Relaxed structures: amorphous Nb50Te50 oxide

A learned potential made each cell by melting and quenching, and DFT then relaxed it at 0 K.

A cell of the glass, with its volume free (Nb16O72Te16), relaxed in r2SCAN+rVV10:
104
Lattice="11.6178 0 0 0 11.6178 0 0 0 11.6178" pbc="T T T"
O 0.357 2.898 0.271
O 1.508 5.699 0.323
O 9.286 9.662 0.335
O 9.363 1.464 0.519
O 1.615 11.213 0.537
O 6.352 3.928 0.614
O 6.938 10.697 0.661
Nb 2.176 3.484 0.813
Nb 5.424 0.135 0.854
O 8.938 3.733 1.207
O 2.793 1.959 1.364
Te 7.445 5.224 1.511
O 5.664 6.158 1.58
O 10.938 6.999 1.594
O 7.369 8.077 2.033
Nb 8.215 9.867 2.003
O 6.454 1.257 2.066
Nb 8.458 1.912 2.196
O 4.228 11.23 2.189
O 2.359 4.404 2.447
Te 5.481 7.847 2.41
Te 2.68 10 2.375
O 8.682 11.598 2.543
O 3.507 6.938 2.637
O 0.882 8.967 3.012
O 9.655 9.043 2.952
Te 0.177 0.689 3.169
Te 5.33 2.908 3.245
O 9.849 2.158 3.31
O 7.207 3.344 3.262
Nb 11.09 7.877 3.312
O 6.673 10.057 3.421
O 1.879 11.373 3.409
Te 0.152 4.646 3.676
Nb 3.119 5.638 3.824
O 0.949 6.384 3.763
O 10.067 6.021 4.008
O 3.583 9.383 3.984
O 4.724 4.626 4.083
O 0.882 2.035 4.259
O 5.8 7.33 4.269
O 10.959 11.34 4.524
O 5.27 2.022 4.874
O 1.739 4.284 4.876
Te 6.167 10.749 5.078
O 7.585 0.294 5.317
O 10.94 4.098 5.294
O 3.138 6.774 5.336
O 10.867 8.537 5.297
Te 2.781 8.658 5.708
Nb 9.365 5.439 5.756
O 7.723 6.379 5.863
Te 9.337 1.091 6
O 7.008 9.247 6.019
Nb 0.963 2.82 6.157
Nb 6.11 7.506 6.163
O 4.574 8.822 6.286
Te 11.383 10.033 6.308
O 2.662 10.804 6.464
O 8.999 3.875 6.622
O 9.69 10.897 6.63
O 11.247 1.682 6.731
O 2.441 2.002 6.898
Te 4.812 2.986 6.886
O 10.478 6.279 7.04
O 6.616 3.339 7.122
O 4.915 1.132 7.305
O 4.917 6.386 7.279
O 0.907 4.256 7.545
O 2.418 7.874 7.627
O 8.585 1.429 7.686
Nb 3.243 0.236 7.8
Te 8.922 8.514 7.832
O 10.917 9.104 7.994
O 6.998 7.656 8.122
Nb 8.107 3.197 8.412
Te 11.133 5.11 8.507
Te 3.495 6.673 8.552
O 4.088 10.55 8.747
O 4.492 3.241 8.842
O 8.225 5.094 8.834
O 8.618 9.932 9.079
O 1.962 0.496 9.31
O 0.609 6.296 9.391
O 9.313 7.574 9.481
O 9.758 2.857 9.634
O 4.182 8.04 9.666
O 6.979 2.757 9.772
Te 5.522 9.47 9.836
Nb 7.242 6.472 9.865
O 5.783 5.376 9.995
O 11.293 10.965 10.201
Nb 10.105 9.486 10.349
Te 1.568 10.603 10.43
Nb 5.271 3.397 10.585
O 6.51 8.06 10.762
O 11.541 8.377 10.887
O 10.493 5.026 11.088
O 5.095 1.567 11.245
O 3.558 3.943 11.233
O 4.59 10.213 11.303
Nb 10.159 3.056 11.416
O 8.063 6.025 11.523
Nb 11.615 6.474 11.482

A cell of the glass, with its volume free (Nb16O72Te16), relaxed in r2SCAN+rVV10:
104
Lattice="11.8401 0 0 0 11.8401 0 0 0 11.8401" pbc="T T T"
Nb 2.491 5.602 0.334
O 7.144 6.049 0.34
Nb 1.07 2.226 0.372
O 5.721 8.763 0.413
O 8.789 1.383 0.647
O 10.965 8.197 0.607
O 1.978 3.912 0.967
Nb 7.261 7.919 1.005
O 7.708 10.728 1.077
O 4.401 5.091 1.244
Te 0.095 9.408 1.71
O 2.092 6.803 1.821
O 7.217 3.867 1.943
Te 5.65 11.408 2.122
O 6.313 1.299 2.218
O 0.537 2.104 2.162
O 10.422 10.424 2.152
Nb 8.137 2.261 2.278
Nb 5.852 5.16 2.268
O 9.86 2.959 2.409
O 8.384 8.47 2.403
O 6.307 6.927 2.523
O 0.109 5.108 2.748
O 0.009 8.146 3.091
Nb 8.706 10.248 3.157
O 8.766 0.43 3.265
Nb 11.468 3.51 3.369
O 1.697 10.43 3.378
O 6.686 10.476 3.399
O 4.249 11.683 3.456
Nb 1.286 6.734 3.582
O 5.082 4.401 3.885
Te 3.352 3.53 4.013
O 2.505 5.169 4.042
Te 3.33 9.945 4.029
O 7.848 2.504 4.228
O 2.492 7.766 4.558
O 10.218 4.133 4.681
O 0.827 2.981 4.824
O 9.335 9.968 4.774
Te 9.428 5.908 5.033
Te 8.874 1.223 5.143
O 0.088 6.454 5.121
O 7.758 5.06 5.277
O 3.096 10.541 5.819
O 7.529 0.176 5.867
O 3.265 3.26 5.858
O 5.819 2.629 6.14
O 8.352 7.515 6.148
Te 5.58 0.6 6.555
Nb 6.762 4.107 6.626
Te 3.244 6.746 6.566
O 8.675 2.676 6.723
Nb 1.382 3.153 6.708
Te 0.09 11.548 6.713
O 1.359 1.039 6.797
O 10.103 5.668 6.786
O 4.37 8.274 6.822
O 1.347 5.011 6.911
O 5.5 5.341 6.979
Nb 11.826 6.614 7.085
O 1.683 7.667 7.127
O 10.911 8.34 7.071
Te 9.054 8.889 7.162
O 5.584 10.503 7.315
O 11.519 2.993 7.486
O 10.474 0.603 7.575
Te 3.836 9.92 7.69
O 4.04 0.72 7.883
O 6.575 1.063 8.116
Nb 9.815 2.442 8.178
O 0.515 10.619 8.271
O 2.328 2.868 8.508
O 7.098 3.734 8.5
O 3.407 6.37 8.492
O 11.618 6.056 8.9
O 8.874 8.217 8.919
Te 4.36 4.85 9.079
O 9.886 3.969 9.261
Nb 3.242 1.542 9.429
O 8.803 1.547 9.557
O 4.519 9.2 9.622
Nb 6.856 2.046 9.7
O 2.42 11.689 9.725
O 4.959 2.225 9.933
O 5.733 5.854 9.966
Nb 0.757 10.847 10.233
Nb 11.176 4.943 10.417
Te 7.545 5.314 10.416
O 10.71 10.05 10.427
O 3.301 4.717 10.605
Te 10.231 8.207 10.593
O 6.78 0.495 10.925
O 1.621 9.408 10.907
O 7.209 3.566 11.01
O 11.764 3.203 11.113
O 2.673 1.819 11.324
O 9.829 5.672 11.342
O 0.834 5.795 11.323
O 3.489 7.25 11.365
O 8.513 8.348 11.444
Te 3.855 9.04 11.354
O 0.427 0.38 11.485
Te 8.471 11.677 11.489

A cell of the glass, with its volume free (Nb16O72Te16), relaxed in r2SCAN+rVV10:
104
Lattice="11.5574 0 0 0 11.5574 0 0 0 11.5574" pbc="T T T"
Te 10.694 10.683 0.112
O 4.507 3.523 0.238
O 5.993 1.336 0.261
Nb 1.12 2.741 0.259
O 10.7 2.336 0.446
O 0.848 9.971 0.538
Nb 2.856 7.707 0.576
O 9.805 9.134 0.632
Te 5.802 9.407 0.556
O 3.551 0.075 0.669
O 4.836 7.785 0.675
O 8.161 2.693 0.833
O 7.336 8.347 0.798
O 8.071 11.189 0.781
O 3.519 5.821 0.998
O 1.163 0.969 1.192
O 1.303 6.862 1.543
Nb 7.377 1.003 1.632
O 2.048 3.518 1.625
O 10.803 4.624 1.669
O 2.808 9.06 1.837
Nb 2.071 11.017 1.77
Nb 11.124 6.457 1.87
Nb 3.903 4.274 1.952
O 9.042 6.957 2.021
Nb 9.572 3.161 2.065
O 5.982 0.017 2.647
O 4.122 2.321 2.698
O 9.003 1.343 2.775
O 5.566 4.813 2.895
O 10.986 8.298 2.978
O 8.426 4.196 3.118
Te 9.113 8.509 3.127
O 11.032 2.606 3.359
O 0.972 11.02 3.421
O 3.395 11.288 3.371
O 6.691 2.226 3.567
O 2.968 4.952 3.613
Te 4.815 0.977 3.805
O 11.18 5.84 3.857
Nb 6.741 3.968 4.123
Te 4.176 7.697 4.156
O 5.803 8.463 4.239
Te 10.458 1.332 4.617
Te 1.6 4.252 4.673
O 9.165 7.645 4.816
O 3.035 9.008 5.008
Nb 2.019 10.624 5.03
O 5.301 3.528 5.397
Te 11.097 6.98 5.374
O 9.332 2.549 5.538
O 0.53 1.778 5.579
O 1.366 5.906 5.641
O 7.807 4.551 5.694
O 4.113 6.641 5.78
O 2.818 0.315 5.966
O 0.494 10.108 6.122
O 2.715 3.961 6.193
O 10.197 5.681 6.421
Nb 9.18 4.087 6.884
O 5.845 0.076 6.995
Te 4.679 2.827 7.073
Nb 2.958 5.964 7.146
Te 7.636 0.973 7.393
O 11.104 3.512 7.358
O 9.154 10.115 7.371
O 6.568 2.626 7.502
O 1.784 7.447 7.518
O 10.945 0.537 7.638
Te 0.618 1.978 7.593
Te 8.551 8.35 7.696
O 4.51 4.605 7.815
O 6.784 9.101 7.848
O 10.689 8.245 7.864
Nb 11.242 10.06 7.885
O 4.038 9.584 8.011
O 8.896 2.457 8.245
O 8.233 5.094 8.336
O 1.812 4.935 8.511
Nb 5.651 10.471 8.513
O 3.875 6.863 8.617
O 1.357 9.805 8.698
Nb 2.785 8.489 8.883
O 7.315 0.218 9.063
O 4.719 2.775 9.434
O 4.542 0.195 9.601
Te 0.521 5.754 9.649
O 0.055 2.11 9.668
O 8.666 8.183 9.662
O 10.605 10.428 9.837
Te 7.626 4.36 9.987
Te 4.228 4.543 9.995
O 5.891 5.393 10.038
Te 9.788 2.085 10.194
O 9.649 3.96 10.253
O 1.703 7.086 10.345
O 5.985 9.541 10.278
O 2.488 2.117 10.75
O 3.186 8.945 10.69
Nb 4.336 1.349 10.997
O 0.908 4.521 10.981
O 8.086 5.812 11.104
Nb 8.817 7.534 11.391
O 10.603 6.767 11.545

A cell of the glass, with its volume free (Nb16O72Te16), relaxed in r2SCAN+rVV10:
104
Lattice="11.7435 0 0 0 11.7435 0 0 0 11.7435" pbc="T T T"
O 7.825 3.407 0.015
O 10.523 3.5 0.145
O 5.402 4.165 0.071
O 6.597 9.252 0.333
O 10.962 0.829 0.417
Te 7.177 5.14 0.476
O 0.574 9.983 0.5
O 9.139 5.94 0.61
O 1.341 2.495 0.705
O 2.957 9.161 0.851
Nb 1.262 8.128 0.992
Te 3.619 10.936 0.989
O 5.601 1.654 1.229
O 0.599 6.06 1.317
Te 2.221 4.914 1.446
O 10.88 7.911 1.373
O 2.929 6.767 1.548
Nb 11.418 2.427 1.748
O 7.465 11.407 1.899
Nb 10.406 5.799 1.985
Nb 6.758 9.594 2.246
O 4.894 10.368 2.204
O 5.944 7.688 2.403
Te 6.962 1.4 2.5
O 9.688 1.763 2.471
O 11.359 4.158 2.541
O 4.425 4.96 2.468
O 10.514 10.63 2.607
O 8.495 8.831 2.717
O 8.774 4.765 2.863
Nb 4.433 6.868 2.961
O 0.335 1.427 3.137
O 0.88 8.454 3.107
Nb 10.366 8.756 3.093
O 10.331 6.759 3.593
Nb 10.297 0.398 3.694
O 5.641 0.913 3.769
O 3.499 8.212 3.884
O 6.502 3.845 3.961
O 1.731 5.945 4.036
O 6.433 10.009 4.093
Te 4.642 4.092 4.389
Te 8.148 4.763 4.629
O 8.744 0.317 4.651
O 4.752 5.947 4.692
O 7.552 6.47 4.748
Nb 1.823 7.821 4.681
O 10.653 9.23 4.901
O 11.455 0.104 5.234
Te 0.379 5.04 5.285
Nb 5.789 11.467 5.346
Te 7.487 8.581 5.696
O 1.449 9.364 5.691
O 4.176 11.282 5.986
O 0.523 6.792 6.077
O 5.723 8.232 6.064
O 6.593 1.139 6.35
O 5.025 3.881 6.317
O 3.038 7.211 6.348
Nb 11.658 10.31 6.313
O 1.794 4.55 6.399
O 7.156 10.44 6.548
O 9.348 2.081 6.782
O 10.743 4.614 6.842
Nb 8.274 0.447 7.015
Te 2.014 1.262 6.981
O 9.81 10.88 7.101
O 0.403 2.273 7.165
O 8.215 7.861 7.304
O 1.138 11.388 7.459
O 7.081 5.217 7.745
Nb 1.977 6.246 7.711
Nb 10.527 3.055 7.817
Te 4.266 8.349 7.783
O 11.291 9.015 7.777
Nb 5.194 4.748 7.963
O 3.301 5.073 8.321
O 5.31 6.809 8.281
O 2.814 1.711 8.565
O 2.696 7.673 8.747
O 8.049 0.469 8.751
O 0.404 6.128 8.819
Nb 7.644 6.708 8.835
Te 9.8 9.573 8.784
O 9.456 6.448 9.131
O 5.367 3.452 9.216
O 9.261 3.678 9.232
O 11.155 2.15 9.584
O 7.293 8.383 9.715
O 4.732 9.049 9.656
O 10.691 10.999 9.704
O 10.624 8.47 10.245
Te 11.061 6.634 10.296
Te 6.238 9.929 10.335
O 7.085 5.784 10.471
Te 1.99 2.537 10.579
O 1.663 0.55 10.72
Te 9.534 2.46 10.689
Te 5.605 2.476 11.036
O 1.089 7.563 11.044
Nb 0.104 11.368 11.147
O 3.721 2.117 11.238
O 4.723 11.083 11.24
O 2.417 4.699 11.371

A cell of the glass, with its volume free (Nb16O72Te16), relaxed in r2SCAN+rVV10:
104
Lattice="11.7496 0 0 0 11.7496 0 0 0 11.7496" pbc="T T T"
O 9.581 5.453 0.112
O 4.234 8.971 0.104
Te 7.075 10.109 0.09
O 7.943 0.073 0.227
O 3.393 6.236 0.248
Nb 6.926 1.774 0.449
O 0.485 4.116 0.438
O 5.168 2.685 0.562
Nb 9.982 3.733 0.643
Nb 4.275 4.512 0.744
Nb 9.048 7.246 0.901
Te 0.453 9.352 0.887
O 8.223 3.071 0.954
O 3.678 0.252 1.105
O 8.38 9.172 1.067
Nb 4.064 10.109 1.496
O 2.12 9.815 1.64
O 6.002 10.411 1.593
O 2.906 3.593 1.853
O 10.334 7.413 2.05
O 5.17 5.232 2.209
O 7.749 6.336 2.189
O 6.628 1.338 2.285
O 0.849 1.627 2.317
O 10.708 3.574 2.329
O 11.486 10.64 2.266
Nb 1.094 3.582 2.408
Te 10.899 0.72 2.515
O 1.234 5.663 2.475
O 4.25 9.365 3.252
Te 6.489 5.974 3.514
Te 5.273 1.94 3.583
O 1.246 7.993 3.648
O 4.614 0.199 3.779
O 6.758 4.13 3.89
O 0.957 3.895 4.234
Te 0.815 6.049 4.25
O 10.796 0.663 4.318
Te 1.765 9.668 4.269
O 6.922 10.528 4.457
Nb 5.177 10.287 4.758
O 6.678 1.746 4.957
O 7.992 6.115 5.073
O 2.402 5.947 5.292
O 4.085 2.352 5.383
O 3.024 9.069 5.519
O 0.406 9.852 5.572
Te 7.472 3.33 5.734
Te 8.822 10.648 5.688
O 10.45 7.552 5.803
O 8.204 8.848 6.016
O 5.553 8.921 6.168
O 4.377 11.093 6.324
Nb 8.769 6.883 6.537
O 5.947 3.976 6.575
O 1.149 7.57 7.043
Nb 11.442 8.685 6.951
O 10.166 10.357 7.027
Te 1.367 0.632 7.123
Nb 4.287 2.828 7.114
Te 10.925 3.955 7.065
O 7.543 11.007 7.058
O 9.503 5.352 7.322
Nb 2.513 6.127 7.284
O 3.829 7.384 7.264
Nb 3.839 9.438 7.333
O 8.006 2.256 7.394
O 11.728 2.025 7.493
O 0.689 4.944 7.456
O 3.468 4.464 7.56
O 7.242 7.286 7.7
Nb 6.916 9.198 7.699
O 2.748 1.721 7.766
O 2.257 10.64 7.752
O 9.909 7.97 8.221
O 5.43 1.953 8.354
O 5.358 9.808 8.515
Te 7.236 1.238 8.827
O 0.155 9.226 8.844
O 0.573 0.151 8.86
O 10.484 3.531 8.878
O 3.058 8.943 9.124
O 9.477 0.746 9.152
O 2.415 6.369 9.328
O 7.922 9.351 9.334
Nb 10.978 1.699 9.433
Te 9.889 9.287 9.623
Nb 1.646 10.202 9.716
O 5.06 7.17 9.835
Te 6.583 6.056 10.025
O 1.106 2.305 10.169
O 7.407 2.43 10.278
O 3.029 11.321 10.37
Te 1.315 4.135 10.453
Nb 3.29 7.46 10.596
O 3.1 3.892 10.925
O 5.614 0.498 11.008
O 10.108 8.047 11.027
O 1.7 8.598 11.066
Te 3.839 1.126 11.18
O 10.421 2.331 11.196
O 7.381 7.19 11.221
O 5.723 4.948 11.262
O 0.37 10.684 11.256

A cell of the glass, with its volume free (Nb16O72Te16), relaxed in r2SCAN+rVV10:
104
Lattice="11.5651 0 0 0 11.5651 0 0 0 11.5651" pbc="T T T"
O 0.316 4.199 0.323
Te 5.598 1.832 0.434
O 2.997 0.165 0.496
O 9.088 5.793 0.464
Nb 11.424 9.118 0.655
O 3.353 4.094 0.807
O 5.685 5.655 0.818
O 4.568 8.371 0.882
O 7.272 1.197 0.992
O 1.096 1.685 1.229
Nb 2.695 7.624 1.184
O 9.989 0.968 1.346
O 9.758 9.638 1.335
Nb 8.643 11.398 1.347
O 6.831 9.943 1.362
O 0.81 10.623 1.395
O 9.41 3.488 1.824
O 0.921 7.937 1.799
Nb 11.219 2.793 1.872
O 5.641 3.17 2.018
Nb 4.537 4.672 2.2
Te 8.656 5.195 2.163
Nb 5.178 9.57 2.182
O 3.319 6.359 2.343
Te 2.487 11.262 2.262
O 3.007 9.422 2.43
O 4.616 11.335 2.396
O 0.307 4.142 2.915
O 10.098 6.071 2.968
O 8.313 11.262 3.23
O 11.242 1.71 3.545
O 5.733 5.636 3.494
O 5.487 8.64 3.833
O 3.74 4.101 3.973
Nb 11.296 5.38 4.448
O 1.279 6.443 4.421
O 9.238 9.304 4.753
Te 2.583 2.822 4.881
O 9.382 4.382 4.883
O 8.797 1.675 5.002
Te 8.557 11.265 5.084
O 4.136 1.765 5.201
O 0.56 8.955 5.218
Te 5.224 5.407 5.3
Te 2.299 7.858 5.305
O 5.661 10.919 5.312
Te 10.899 1.758 5.398
O 10.469 11.39 5.41
O 0.453 4.007 5.49
O 3.639 6.27 5.633
Te 6.228 8.799 5.582
O 10.627 6.686 5.724
O 6.417 6.867 5.657
O 1.271 1.082 5.767
Nb 10.439 8.525 5.93
O 3.102 10.686 5.896
Te 8.193 3.658 6.142
Nb 4.724 0.422 6.46
O 2.808 3.551 6.622
O 4.658 8.688 6.619
O 8.68 7.897 6.924
O 1.83 7.546 7.071
Te 1.814 11.274 7.115
O 6.168 1.512 7.293
O 9.474 3.04 7.333
O 7.846 5.191 7.295
O 10.717 9.334 7.69
O 3.156 0.85 7.753
Te 1.413 4.49 7.759
O 5.356 10.794 8.037
Nb 8.047 6.849 8.235
O 8.1 10.827 8.214
O 0.401 2.965 8.284
O 6.305 7.741 8.282
O 10.504 0.408 8.568
Nb 4.933 8.987 8.605
O 2.851 9.761 8.651
Nb 6.918 0.62 8.81
O 9.75 6.346 9.019
Nb 9.848 10.31 9.035
O 2.768 4.461 9.118
Nb 10.183 2.421 9.185
O 8.313 1.723 9.331
O 3.78 7.581 9.399
Te 1.97 8.19 9.355
O 8.577 8.552 9.518
O 0.585 5.352 9.708
O 7.157 5.935 10.024
O 9.731 3.946 10.061
O 5.947 9.443 10.214
O 5.842 0.75 10.321
O 11.052 9.998 10.47
O 2.273 2.476 10.583
Te 5.614 5.111 10.584
Nb 10.495 5.74 10.588
O 11.126 1.833 10.725
O 6.314 3.333 10.912
O 8.369 10.653 10.936
Te 1.357 0.918 11.032
Nb 1.971 4.417 10.971
Te 7.536 8.901 11.105
O 1.949 8.894 11.152
O 11.029 7.419 11.262
O 2.452 6.277 11.384
